Relaxed point defects in Sr4Li4AsSb3 (Pmc21)

Each is one defect in a periodic cell, named by the atoms that it adds and removes. Nearby atoms may have rearranged, and its site needn't be the most stable one. Unless it was free, the lattice is the bulk crystal's, which may come from another functional.

Li in place of one As atom (As3Li17Sb12Sr16, charge -2, atomic moments summing to 0.5 μB), relaxed in r2SCAN:
48
Lattice="0 -8.4387 -7.957 0 8.4387 -7.957 9.4784 0 -7.957" pbc="T T T"
Sr 7.215 -0.354 -19.942
Sr 9.474 -3.588 -19.78
Sb 7.115 2.891 -18.089
Sb 4.737 -1.322 -17.705
Li 7.216 -2.675 -17.149
Sr 2.261 0.344 -15.947
Sr 7.162 0.345 -15.934
Sr 4.701 3.84 -15.911
Sr 9.475 3.673 -15.782
Li 9.45 6.822 -14.795
Li 4.721 -1.455 -14.669
Sb 2.364 -2.955 -14.162
Sb 7.107 5.437 -14.172
Sb 7.11 -2.868 -14.135
Li 0.013 1.26 -13.715
Sb 4.758 1.296 -13.715
Li 7.125 -5.675 -13.195
Li 7.243 2.672 -13.189
Li 2.37 2.776 -13.166
Sr 7.209 -0.36 -11.954
Sr 2.277 -0.334 -11.969
Sr 4.709 -3.858 -11.921
Sr 4.78 4.583 -11.916
Li 4.733 -6.985 -10.702
Li 4.746 1.464 -10.701
Li 0.001 1.46 -10.601
Sb 2.336 -5.506 -10.207
Sb 7.142 2.935 -10.199
Sb 2.369 2.901 -10.127
Sb 4.742 -1.324 -9.755
As 0.005 -1.247 -9.671
Li 2.253 -2.671 -9.198
Li 7.227 -2.716 -9.223
Li 2.234 5.74 -9.223
Sr 2.318 0.345 -7.963
Sr 7.23 0.344 -8.034
Sr 4.764 3.865 -7.959
Sr 0.01 -4.663 -7.828
Li 0.012 -1.461 -6.764
Li 4.778 -1.458 -6.734
Sb 2.383 -2.841 -6.177
As 0.002 1.225 -5.795
Sb 4.727 1.319 -5.759
Li 2.239 2.684 -5.22
Sr 2.272 -0.351 -3.996
Sr 0.009 -3.818 -3.873
Li -0.001 1.52 -2.772
As 0.002 -1.293 -1.885

Li in place of one As atom (As3Li17Sb12Sr16, charge -4), loosely relaxed in r2SCAN:
48
Lattice="0 -8.4387 -7.957 0 8.4387 -7.957 9.4784 0 -7.957" pbc="T T T"
Sr 7.247 -0.298 -19.987
Sr 9.474 -3.54 -19.793
Sb 7.104 2.885 -18.056
Sb 4.735 -1.312 -17.695
Li 7.227 -2.661 -17.15
Sr 7.172 0.333 -15.888
Sr 2.232 0.368 -15.914
Sr 4.691 3.815 -15.864
Sr 9.471 -4.709 -15.768
Sr 9.46 3.676 -15.769
Li 4.702 -1.449 -14.667
Sb 2.379 -2.978 -14.153
Sb 7.111 5.462 -14.171
Sb 7.084 -2.852 -14.133
Li 0.014 1.285 -13.699
Sb 4.779 1.315 -13.704
Li 7.107 -5.682 -13.247
Li 2.397 2.732 -13.164
Li 7.243 2.672 -13.199
Sr 7.217 -0.381 -11.981
Sr 2.258 -0.324 -11.984
Sr 4.726 -3.864 -11.927
Sr 9.477 -3.899 -11.898
Sr 4.774 4.618 -11.927
Li 4.73 -6.981 -10.698
Li 4.743 1.48 -10.732
Li 0.01 1.474 -10.597
Sb 2.346 -5.48 -10.235
Sb 7.125 2.952 -10.236
Sb 2.383 2.914 -10.107
Sb 4.746 -1.315 -9.761
As -0.001 -1.254 -9.624
Li 7.23 -2.721 -9.262
Li 2.243 -2.677 -9.183
Li 2.239 5.735 -9.217
Sr 2.294 0.35 -7.951
Sr 7.268 0.354 -7.995
Sr 4.786 3.846 -7.925
Li 0.004 -1.512 -6.783
Li 0.002 6.834 -6.797
Li 4.774 -1.439 -6.747
Sb 2.39 -2.845 -6.176
As 0.005 1.221 -5.78
Sb 4.693 1.307 -5.759
Li 2.243 2.679 -5.23
Sr 2.267 -0.361 -4.012
Li 0.002 1.528 -2.773
As 0.003 -1.339 -1.918

Li in place of one As atom (As3Li17Sb12Sr16, charge +1, atomic moments summing to 0.2 μB), loosely relaxed in r2SCAN:
48
Lattice="0 -8.4387 -7.957 0 8.4387 -7.957 9.4784 0 -7.957" pbc="T T T"
Sr 7.064 -0.44 -19.879
Sr 9.469 -3.659 -19.789
Li 9.466 1.34 -18.32
Sb 7.168 2.852 -18.185
Sb 4.711 -1.333 -17.681
Li 7.177 -2.68 -17.147
Sr 2.349 0.35 -15.991
Sr 7.164 0.325 -15.902
Sr 4.737 3.869 -15.915
Sr 9.477 3.677 -15.757
Li 9.433 6.805 -14.919
Li 4.736 -1.457 -14.649
Sb 2.327 -2.871 -14.152
Sb 7.121 5.485 -14.172
Sb 7.132 -2.897 -14.128
Sb 4.752 1.303 -13.721
Li 0.015 1.355 -13.514
Li 7.022 -5.636 -13.174
Li 7.243 2.679 -13.175
Li 2.447 2.842 -13.238
Sr 7.212 -0.348 -11.96
Sr 4.707 -3.856 -11.936
Sr 2.411 -0.368 -11.898
Sr 4.769 4.568 -11.925
Li 4.718 -6.959 -10.704
Li 4.769 1.479 -10.694
Li 9.473 1.516 -10.735
Sb 2.345 -5.508 -10.179
Sb 2.316 2.851 -10.2
Sb 7.137 2.935 -10.165
As 0.001 -1.266 -9.742
Sb 4.763 -1.332 -9.736
As 9.475 -1.226 -9.739
Li 2.296 -2.663 -9.22
Li 7.244 -2.711 -9.214
Li 2.216 5.747 -9.206
Sr 7.126 0.347 -8.023
Sr 4.729 3.89 -7.951
Sr 0.028 -4.518 -7.928
Sr 2.324 0.327 -7.938
Li 4.759 -1.467 -6.703
Li 0.009 -1.419 -6.678
Sb 2.377 -2.842 -6.174
As 0.003 1.235 -5.784
Sb 4.737 1.343 -5.763
Li 2.227 2.696 -5.205
Sr 2.281 -0.325 -3.99
Sr 0.022 -3.714 -3.854

Li in place of one As atom (As3Li17Sb12Sr16, charge +3, atomic moments summing to 0.2 μB), relaxed in r2SCAN:
48
Lattice="0 -8.4387 -7.957 0 8.4387 -7.957 9.4784 0 -7.957" pbc="T T T"
Sr 7.072 -0.433 -19.884
Li 9.471 1.704 -19.425
Sb 7.243 2.794 -18.235
Sb 4.685 -1.377 -17.788
As 9.474 -1.304 -17.836
Li 7.162 -2.697 -17.259
Sr 2.425 0.305 -16.072
Sr 4.751 3.887 -15.991
Sr 6.938 0.26 -15.929
Sr 9.476 3.82 -15.855
Li 4.703 -1.51 -14.625
Sb 2.331 -2.86 -14.214
Sb 7.135 -2.897 -14.203
Sb 7.151 5.573 -14.218
Sb 4.678 1.326 -13.76
Li 7.259 2.699 -13.343
Li 7.069 -5.596 -13.205
Li 2.41 2.838 -13.215
Sr 7.218 -0.284 -12.056
Sr 4.711 -3.893 -11.995
Sr 4.77 4.543 -12.001
Sr 0 -3.721 -11.917
Sr 2.407 -0.426 -11.918
Li 4.727 -6.973 -10.774
Li 4.742 1.464 -10.773
Sb 2.228 2.799 -10.28
Sb 2.338 -5.54 -10.234
Sb 7.14 2.896 -10.245
Sb 4.794 -1.373 -9.824
As 9.477 -1.167 -9.759
Li 2.306 -2.693 -9.303
Li 7.231 -2.693 -9.284
Li 2.235 5.745 -9.291
Li 0.001 1.105 -9.099
Sr 7.059 0.316 -8.109
Sr -0.001 -4.468 -8.026
Sr 2.546 0.267 -7.971
Sr 4.722 3.895 -8.037
Li 0.003 6.798 -7.083
Li 0.004 -1.367 -6.902
Li 4.791 -1.514 -6.684
Sb 2.348 -2.886 -6.246
As 0.001 1.231 -6.161
Sb 4.803 1.347 -5.803
Li 2.227 2.71 -5.383
Sr 2.264 -0.275 -4.102
Sr 0.001 -3.517 -3.88
Li -0.001 1.466 -2.545

Li in place of one As atom (As3Li17Sb12Sr16, charge -1, atomic moments summing to 0.3 μB), loosely relaxed in r2SCAN:
48
Lattice="0 -8.4387 -7.957 0 8.4387 -7.957 9.4784 0 -7.957" pbc="T T T"
Sr 7.161 -0.344 -19.912
Li 9.471 1.47 -18.535
Sb 7.111 2.903 -18.097
Sb 4.743 -1.322 -17.703
Li 7.231 -2.68 -17.143
Sr 2.314 0.331 -15.985
Sr 7.181 0.343 -15.93
Sr 4.713 3.864 -15.904
Sr 9.477 -4.713 -15.787
Li 9.474 6.857 -14.877
Li 4.739 -1.45 -14.654
Sb 2.348 -2.93 -14.15
Sb 7.131 5.499 -14.159
Sb 7.122 -2.882 -14.141
Li 0.011 1.268 -13.7
Sb 4.78 1.314 -13.717
Li 7.256 2.675 -13.193
Li 2.406 2.77 -13.154
Li 7.092 -5.678 -13.143
Sr 7.211 -0.369 -11.971
Sr 2.312 -0.332 -11.961
Sr 4.7 -3.853 -11.933
Sr 4.787 4.583 -11.929
Sr 0.001 -3.659 -11.806
Li 4.721 -6.972 -10.709
Li 4.754 1.465 -10.7
Li 9.473 1.485 -10.712
Sb 2.333 -5.516 -10.189
Sb 7.146 2.925 -10.18
Sb 2.371 2.907 -10.142
Sb 4.735 -1.323 -9.754
As 0.003 -1.221 -9.754
Li 2.233 -2.672 -9.198
Li 7.221 -2.721 -9.231
Li 2.242 5.727 -9.23
Sr 2.31 0.35 -7.967
Sr 7.176 0.338 -8.032
Sr 4.762 3.876 -7.946
Sr 0 3.692 -7.824
Li 0.013 -1.466 -6.744
Li 4.75 -1.461 -6.711
Sb 2.364 -2.873 -6.182
As 0.002 1.23 -5.797
Sb 4.714 1.323 -5.761
Li 2.234 2.677 -5.223
Sr 2.272 -0.36 -4.018
Sr 0.003 -3.812 -3.879
As 0.003 -1.303 -1.865

Li in place of one As atom (As3Li17Sb12Sr16, charge -3, atomic moments summing to 0.2 μB), loosely relaxed in r2SCAN:
48
Lattice="0 -8.4387 -7.957 0 8.4387 -7.957 9.4784 0 -7.957" pbc="T T T"
Sr 7.241 -0.318 -19.965
Sr 9.475 -3.552 -19.781
Sb 7.104 2.894 -18.072
Sb 4.739 -1.315 -17.706
Li 7.222 -2.67 -17.159
Sr 7.163 0.332 -15.905
Sr 2.257 0.379 -15.933
Sr 4.685 3.831 -15.886
Sr 9.474 -4.71 -15.758
Sr 9.466 3.682 -15.772
Li 4.71 -1.454 -14.671
Sb 2.378 -2.978 -14.161
Sb 7.103 5.453 -14.165
Sb 7.099 -2.848 -14.132
Li 0.01 1.27 -13.713
Sb 4.793 1.312 -13.706
Li 7.101 -5.682 -13.235
Li 2.401 2.743 -13.201
Li 7.251 2.668 -13.191
Sr 7.21 -0.365 -11.965
Sr 2.252 -0.323 -11.994
Sr 4.71 -3.859 -11.922
Sr 4.779 4.576 -11.919
Li 4.73 -6.983 -10.706
Li 4.748 1.467 -10.708
Li -0.001 1.464 -10.582
Sb 2.337 -5.491 -10.221
Sb 7.139 2.944 -10.218
Sb 2.368 2.904 -10.12
Sb 4.746 -1.318 -9.752
As 0.004 -1.239 -9.649
Li 2.24 -2.672 -9.188
Li 7.228 -2.709 -9.244
Li 2.242 5.743 -9.222
Sr 2.316 0.349 -7.958
Sr 7.24 0.357 -7.998
Sr 4.795 3.835 -7.94
Li 0.012 -1.483 -6.785
Li 0.003 6.827 -6.803
Li 4.767 -1.452 -6.738
Sb 2.379 -2.845 -6.174
As 0.006 1.226 -5.793
Sb 4.693 1.297 -5.758
Li 2.24 2.674 -5.223
Sr 2.266 -0.35 -3.994
Sr 0 -3.866 -3.899
Li 0 1.53 -2.794
As 0.006 -1.311 -1.901

Li in place of one Sb atom (As4Li17Sb11Sr16, charge +4), relaxed in r2SCAN:
48
Lattice="0 -8.4387 -7.957 0 8.4387 -7.957 9.4784 0 -7.957" pbc="T T T"
Sr 7.161 -0.315 -20.021
Li 9.457 1.547 -18.853
Sb 7.135 2.915 -18.206
As 9.436 -1.319 -17.8
Sb 4.741 -1.182 -17.662
Li 7.204 -2.681 -17.245
Sr 2.122 0.308 -16.134
Sr 7.367 0.299 -16.131
Sr 9.46 -4.685 -15.889
Li 4.747 -1.575 -14.84
Li 9.469 -1.566 -14.723
Sb 2.351 -2.846 -14.217
Sb 7.132 -2.845 -14.216
Sb 7.106 5.482 -14.218
As 9.425 1.248 -13.812
As 0.062 1.263 -13.812
Li 7.215 -5.724 -13.292
Li 2.059 2.8 -13.177
Li 7.425 2.79 -13.192
Sr 4.744 -3.849 -12.05
Sr 0.014 -3.734 -11.865
Sr 9.467 -3.728 -11.865
Sr 2.086 -0.435 -11.933
Sr 7.392 -0.442 -11.943
Sr 4.742 4.822 -11.907
Li 4.729 1.46 -11.233
Li 4.738 -6.927 -10.739
Sb 2.483 2.786 -10.317
Sb 6.991 2.784 -10.318
Sb 2.342 -5.527 -10.246
Sb 4.735 -1.245 -9.933
Li 2.213 -2.7 -9.307
Li 7.251 -2.698 -9.31
Li 2.271 5.762 -9.292
Li 4.742 1.263 -8.875
Sr 4.735 -4.383 -8.199
Sr 2.081 0.257 -8.022
Sr 7.4 0.257 -8.009
Sr 4.742 4.042 -8.005
Sr 0.019 3.752 -7.946
Li 4.748 -1.394 -6.825
Li 0.021 6.865 -6.785
Sb 2.381 -2.956 -6.263
Sb 4.742 1.335 -6.01
Li 2.283 2.711 -5.34
Sr 2.317 -0.313 -4.095
Li 0.013 1.544 -2.934
As 0.041 -1.318 -1.877

Li in place of one Sb atom (As4Li17Sb11Sr16, charge -2, atomic moments summing to 0.5 μB), loosely relaxed in r2SCAN:
48
Lattice="0 -8.4387 -7.957 0 8.4387 -7.957 9.4784 0 -7.957" pbc="T T T"
As 9.437 1.237 -21.703
Sr 7.177 -0.34 -19.92
Li 9.473 1.482 -18.718
Sb 7.142 2.93 -18.167
Sb 4.739 -1.351 -17.738
Li 7.232 -2.673 -17.153
Sr 2.325 0.388 -15.926
Sr 7.141 0.376 -15.905
Sr 4.749 3.813 -15.834
Sr 9.409 3.662 -15.742
Li 4.715 -1.532 -14.703
Li 9.468 -1.467 -14.741
Sb 2.32 -2.963 -14.168
Sb 7.158 -2.93 -14.153
Sb 7.162 5.588 -14.136
Li 4.752 1.324 -13.74
Li 7.222 -5.756 -13.192
Li 2.215 2.68 -13.221
Li 7.289 2.7 -13.204
Sr 2.316 -0.336 -12.009
Sr 7.158 -0.3 -12.017
Sr 4.757 4.491 -11.987
Sr 4.738 -3.808 -11.947
Sr 0.002 -3.699 -11.79
Li 4.735 -6.957 -10.669
Li 4.742 1.465 -10.621
Sb 2.338 -5.502 -10.208
Sb 2.329 2.898 -10.16
Sb 7.156 2.903 -10.139
As 0.003 -1.232 -9.773
As 9.476 -1.232 -9.798
Sb 4.742 -1.307 -9.718
Li 2.261 -2.677 -9.193
Li 7.218 -2.674 -9.214
Li 2.228 5.747 -9.214
Sr 2.287 0.346 -7.965
Sr 7.197 0.34 -7.967
Sr 4.734 3.862 -7.959
Sr 0.055 -4.747 -7.803
Li 0.014 6.964 -6.793
Li 4.755 -1.46 -6.714
Sb 2.332 -2.869 -6.18
As 0.053 1.222 -5.788
Sb 4.746 1.328 -5.768
Li 2.255 2.686 -5.243
Sr 2.3 -0.341 -4.017
Sr 0 -3.717 -3.847
Li 0.005 1.486 -2.81

Li in place of one Sb atom (As4Li17Sb11Sr16, charge -4), loosely relaxed in r2SCAN:
48
Lattice="0 -8.4387 -7.957 0 8.4387 -7.957 9.4784 0 -7.957" pbc="T T T"
As 9.452 1.16 -21.689
Sr 7.156 -0.405 -19.962
Sr 9.455 -3.761 -19.826
Li 9.465 1.44 -18.659
Sb 7.133 2.914 -18.105
As 9.448 -1.266 -17.81
Sb 4.759 -1.287 -17.645
Li 7.23 -2.68 -17.188
Sr 7.196 0.349 -15.937
Sr 2.284 0.479 -15.911
Sr 4.641 3.922 -15.876
Li 4.746 -1.466 -14.67
Li 9.474 -1.455 -14.615
Sb 2.347 -2.907 -14.16
Sb 7.144 5.529 -14.158
Sb 7.109 -2.91 -14.148
As 9.426 1.322 -13.753
Sb 4.775 1.253 -13.719
Li 7.267 -5.755 -13.168
Li 2.231 2.609 -13.171
Li 7.179 2.682 -13.199
Sr 4.749 -3.881 -11.957
Sr 2.262 -0.382 -11.971
Sr 7.247 -0.375 -11.99
Sr 4.633 4.572 -11.995
Li 4.713 -6.985 -10.707
Li 4.746 1.441 -10.705
Sb 2.339 -5.514 -10.247
Sb 7.144 2.916 -10.167
Sb 2.34 2.816 -10.095
Sb 4.771 -1.314 -9.787
As 9.462 -1.211 -9.699
Li 2.241 -2.635 -9.259
Li 7.215 -2.664 -9.18
Li 2.268 5.803 -9.243
Sr 7.216 0.389 -7.988
Sr 4.739 3.876 -7.967
Sr 2.296 0.248 -7.913
Sr 0.102 -4.623 -7.756
Sr 0.007 3.724 -7.818
Li 0 6.956 -6.767
Li 4.775 -1.449 -6.737
Li 2.356 -2.926 -6.169
Sb 4.778 1.362 -5.766
Li 2.255 2.628 -5.217
Sr 2.286 -0.452 -4.08
Sr 0.097 -3.698 -3.857
Li 0.023 1.486 -2.801

Li in place of one Sb atom (As4Li17Sb11Sr16, charge +3, atomic moments summing to 0.2 μB), loosely relaxed in r2SCAN:
48
Lattice="0 -8.4387 -7.957 0 8.4387 -7.957 9.4784 0 -7.957" pbc="T T T"
Sr 7.17 -0.313 -20.003
Sr 9.471 -3.742 -19.828
Li 9.466 1.522 -18.823
Sb 7.133 2.903 -18.194
As 9.441 -1.304 -17.802
Sb 4.738 -1.206 -17.683
Li 7.209 -2.675 -17.26
Sr 2.173 0.319 -16.091
Sr 7.313 0.3 -16.093
Sr 4.738 3.957 -16.062
Sr 9.467 -4.673 -15.882
Li 4.742 -1.473 -14.746
Li 9.466 -1.537 -14.692
Sb 2.347 -2.86 -14.212
Sb 7.135 -2.852 -14.208
Sb 7.115 5.507 -14.219
As 9.436 1.24 -13.807
As 0.048 1.287 -13.804
Li 7.203 -5.719 -13.298
Li 7.334 2.744 -13.219
Li 2.158 2.752 -13.213
Sr 4.739 -3.852 -12.022
Sr 2.122 -0.427 -11.953
Sr 7.353 -0.429 -11.947
Sr 4.746 4.794 -11.937
Li 4.728 1.502 -11.431
Li 4.737 -6.942 -10.729
Sb 2.475 2.803 -10.287
Sb 7.002 2.801 -10.292
Sb 2.343 -5.533 -10.238
Sb 4.738 -1.264 -9.911
Li 2.238 -2.705 -9.304
Li 7.232 -2.704 -9.306
Li 2.261 5.765 -9.299
Li 4.742 1.297 -8.999
Sr 2.096 0.254 -8.035
Sr 7.392 0.263 -8.027
Sr 4.741 4.075 -8
Sr 0.013 3.75 -7.93
Li 4.748 -1.403 -6.864
Li 0.024 6.875 -6.78
Sb 2.373 -2.939 -6.262
Sb 4.74 1.34 -6.027
Li 2.276 2.707 -5.342
Sr 2.316 -0.318 -4.079
Sr 0.009 -3.753 -3.915
Li 0.008 1.518 -2.907
As 0.04 -1.306 -1.879

Li in place of one Sb atom (As4Li17Sb11Sr16, charge -1, atomic moments summing to 0.3 μB), loosely relaxed in r2SCAN:
48
Lattice="0 -8.4387 -7.957 0 8.4387 -7.957 9.4784 0 -7.957" pbc="T T T"
As 9.448 1.242 -21.706
Sr 7.176 -0.34 -19.911
Li 9.467 1.487 -18.722
Sb 7.141 2.92 -18.152
Sb 4.743 -1.343 -17.72
Li 7.23 -2.689 -17.167
Sr 2.306 0.355 -15.968
Sr 7.183 0.352 -15.968
Sr 4.74 3.826 -15.907
Sr 9.445 3.7 -15.787
Li 4.742 -1.524 -14.718
Sb 2.329 -2.935 -14.158
Sb 7.155 -2.923 -14.147
Sb 7.151 5.56 -14.143
Li 4.749 1.328 -13.714
Li 7.237 -5.759 -13.198
Li 2.208 2.701 -13.192
Li 7.3 2.706 -13.204
Sr 2.289 -0.339 -11.969
Sr 7.185 -0.322 -11.962
Sr 4.743 -3.844 -11.923
Sr 4.746 4.535 -11.928
Sr 0.018 -3.71 -11.783
Sr 9.474 -3.709 -11.789
Li 4.731 -6.972 -10.643
Li 4.716 1.455 -10.555
Sb 2.339 -5.516 -10.184
Sb 2.328 2.908 -10.161
Sb 7.141 2.898 -10.166
As 0.003 -1.24 -9.775
As 9.476 -1.237 -9.785
Sb 4.743 -1.31 -9.743
Li 2.263 -2.677 -9.203
Li 7.204 -2.678 -9.219
Li 2.232 5.752 -9.221
Sr 2.286 0.361 -7.99
Sr 7.199 0.361 -7.995
Sr 4.732 3.87 -7.982
Sr 0.023 -4.734 -7.831
Li 0.007 -1.472 -6.777
Li 0.002 6.968 -6.779
Li 4.753 -1.463 -6.731
Sb 2.335 -2.879 -6.189
As 0.04 1.242 -5.787
Sb 4.739 1.325 -5.764
Li 2.253 2.68 -5.245
Sr 2.302 -0.347 -4.005
Li 0.007 1.478 -2.805

Li in place of one Sb atom (As4Li17Sb11Sr16, charge -3, atomic moments summing to 0.2 μB), relaxed in r2SCAN:
48
Lattice="0 -8.4387 -7.957 0 8.4387 -7.957 9.4784 0 -7.957" pbc="T T T"
As 9.435 1.215 -21.701
Sr 7.194 -0.349 -19.924
Sb 7.128 2.927 -18.17
Sb 4.747 -1.367 -17.754
Li 7.256 -2.681 -17.149
Sr 2.361 0.36 -15.923
Sr 7.134 0.367 -15.924
Sr 4.728 3.822 -15.843
Sr 9.398 3.657 -15.743
Li 4.74 -1.545 -14.689
Li 9.46 -1.484 -14.745
Sb 2.313 -2.973 -14.17
Sb 7.175 -2.964 -14.156
Sb 7.149 5.581 -14.143
Li 4.743 1.305 -13.741
Li 7.243 -5.76 -13.193
Li 2.222 2.717 -13.223
Li 7.281 2.697 -13.195
Sr 4.737 -3.786 -11.956
Sr 2.351 -0.313 -12.042
Sr 7.137 -0.319 -12.01
Sr 4.743 4.523 -11.958
Sr 0.027 -3.675 -11.793
Sr 9.473 -3.679 -11.801
Li 0.002 1.469 -10.767
Li 4.735 -6.959 -10.679
Li 4.735 1.485 -10.605
Sb 2.347 -5.509 -10.211
Sb 2.315 2.908 -10.134
Sb 7.161 2.911 -10.139
As 0.015 -1.229 -9.77
As 9.47 -1.228 -9.783
Sb 4.741 -1.301 -9.695
Li 2.258 -2.668 -9.221
Li 7.202 -2.672 -9.215
Li 2.219 5.754 -9.212
Sr 2.268 0.347 -7.951
Sr 7.207 0.351 -7.965
Sr 4.724 3.855 -7.954
Sr 0.072 -4.779 -7.793
Li 0.019 6.966 -6.796
Li 4.755 -1.452 -6.716
Sb 2.326 -2.849 -6.189
As 0.046 1.239 -5.78
Sb 4.74 1.332 -5.768
Li 2.242 2.687 -5.243
Sr 2.283 -0.361 -4.032
Li -0.001 1.473 -2.812

Sr in place of one As atom (As3Li16Sb12Sr17, charge +1, atomic moments summing to 0.5 μB), relaxed in r2SCAN:
48
Lattice="0 -8.4387 -7.957 0 8.4387 -7.957 9.4784 0 -7.957" pbc="T T T"
Sr 6.837 -0.538 -19.89
Sb 7.22 2.805 -18.242
Sb 4.65 -1.365 -17.703
Li 9.477 1.267 -17.492
Li 7.211 -2.702 -17.188
Sr 2.279 0.361 -15.951
Sr 4.772 3.873 -15.989
Sr 7.036 0.294 -15.923
Sr 9.475 3.81 -15.801
Li 9.472 6.871 -14.776
Li 4.695 -1.474 -14.688
Sb 2.355 -2.942 -14.184
Sb 7.098 -2.814 -14.204
Sb 7.118 5.477 -14.194
Sb 4.778 1.334 -13.742
Li 6.945 -5.519 -13.415
Li 2.558 2.915 -13.408
Li 7.271 2.684 -13.263
Sr 0.006 1.336 -12.439
Sr 4.727 -3.893 -11.962
Sr 7.223 -0.302 -11.997
Sr 4.757 4.543 -11.96
Sr -0.001 -3.669 -11.854
Sr 2.64 -0.528 -11.925
Li 4.686 -6.959 -10.706
Li 4.79 1.479 -10.698
Li 9.477 1.501 -10.602
Sb 2.257 2.811 -10.283
Sb 2.333 -5.508 -10.205
Sb 7.145 2.93 -10.199
As 0.003 -1.213 -9.92
Sb 4.834 -1.366 -9.747
Li 2.252 -2.699 -9.231
Li 7.262 -2.67 -9.243
Li 2.203 5.777 -9.242
Sr 2.453 0.301 -7.967
Sr 7.212 0.364 -8.001
Sr 4.7 3.886 -8.031
Sr 0.004 -4.664 -7.823
Li 0.012 -1.394 -6.853
Li 4.797 -1.485 -6.756
Sb 2.38 -2.808 -6.248
As 0.004 1.241 -6.002
Sb 4.715 1.349 -5.789
Li 2.214 2.697 -5.301
Sr 2.259 -0.289 -4.042
Sr 0 -3.573 -3.913
As 0.004 -1.224 -1.835

Sr in place of one As atom (As3Li16Sb12Sr17, charge +3), loosely relaxed in r2SCAN:
48
Lattice="0 -8.4387 -7.957 0 8.4387 -7.957 9.4784 0 -7.957" pbc="T T T"
Sr 6.772 -0.575 -19.866
Sb 7.227 2.808 -18.24
As 9.472 -1.214 -17.922
Sb 4.622 -1.394 -17.697
Li 7.193 -2.703 -17.206
Sr 2.336 0.353 -16.025
Sr 4.769 3.879 -15.982
Sr 6.983 0.279 -15.93
Sr 9.477 3.839 -15.822
Li 9.473 6.865 -14.944
Li 4.702 -1.499 -14.684
Sb 2.331 -2.876 -14.197
Sb 7.136 -2.864 -14.21
Sb 7.143 5.549 -14.197
Sb 4.716 1.307 -13.749
Li 6.97 -5.527 -13.342
Li 7.265 2.701 -13.302
Li 2.516 2.908 -13.348
Sr 0.002 1.263 -12.153
Sr 4.732 -3.907 -11.974
Sr 7.237 -0.284 -12.022
Sr 4.752 4.523 -11.978
Sr 0.001 -3.684 -11.879
Sr 2.703 -0.577 -11.902
Li 4.689 -6.947 -10.713
Li 4.79 1.48 -10.708
Sb 2.254 2.811 -10.282
Sb 2.333 -5.513 -10.224
Sb 7.143 2.928 -10.225
As 9.476 -1.18 -9.763
Sb 4.858 -1.387 -9.734
Li 2.283 -2.699 -9.25
Li 7.26 -2.673 -9.238
Li 0.004 1.22 -9.219
Li 2.203 5.766 -9.246
Sr 7.15 0.376 -8.056
Sr 2.515 0.294 -7.966
Sr 4.707 3.899 -8.019
Sr 0.006 -4.581 -7.945
Li 0.01 -1.376 -6.882
Li 4.797 -1.514 -6.756
Sb 2.356 -2.846 -6.248
As 0.002 1.236 -6.118
Sb 4.768 1.369 -5.79
Li 2.202 2.721 -5.334
Sr 2.257 -0.263 -4.063
Sr 0.005 -3.485 -3.877
Li 0 1.501 -2.601

Sr in place of one As atom (As3Li16Sb12Sr17, charge -1, atomic moments summing to 0.5 μB), relaxed in r2SCAN:
48
Lattice="0 -8.4387 -7.957 0 8.4387 -7.957 9.4784 0 -7.957" pbc="T T T"
Sr 6.883 -0.502 -19.884
Sb 7.203 2.797 -18.237
Sb 4.66 -1.356 -17.703
Li 7.223 -2.712 -17.165
Sr 4.77 3.861 -15.985
Sr 7.076 0.307 -15.924
Sr 2.262 0.374 -15.944
Sr 9.466 3.759 -15.798
Sr 9.475 -4.739 -15.72
Li 4.683 -1.461 -14.714
Li 9.471 6.832 -14.746
Sb 2.359 -2.959 -14.201
Sb 7.08 -2.819 -14.205
Sb 7.121 5.465 -14.2
Sb 4.817 1.345 -13.747
Li 6.928 -5.546 -13.413
Li 2.573 2.881 -13.424
Li 7.291 2.678 -13.237
Sr 0.014 1.314 -12.721
Sr 4.721 -3.884 -11.965
Sr 7.23 -0.327 -12.006
Sr 4.757 4.546 -11.961
Sr 9.477 -3.659 -11.884
Sr 2.617 -0.498 -11.927
Sr 0.005 -3.607 -11.842
Li 4.672 -6.963 -10.71
Li 4.804 1.477 -10.702
Sb 2.279 2.802 -10.272
Sb 2.335 -5.481 -10.221
Sb 7.143 2.947 -10.212
As 0.005 -1.216 -9.842
Li 0.005 1.285 -9.768
Sb 4.834 -1.367 -9.749
Li 7.272 -2.683 -9.274
Li 2.202 5.778 -9.259
Li 2.232 -2.709 -9.208
Sr 2.405 0.307 -7.973
Sr 7.232 0.356 -8.014
Sr 4.704 3.858 -8.031
Li 0.007 -1.438 -6.869
Li 4.791 -1.465 -6.758
Sb 2.391 -2.803 -6.249
As 0.008 1.232 -5.938
Sb 4.677 1.339 -5.788
Li 2.197 2.685 -5.276
Sr 2.245 -0.314 -4.043
Li 0.002 1.51 -2.644
As 0.007 -1.264 -1.883
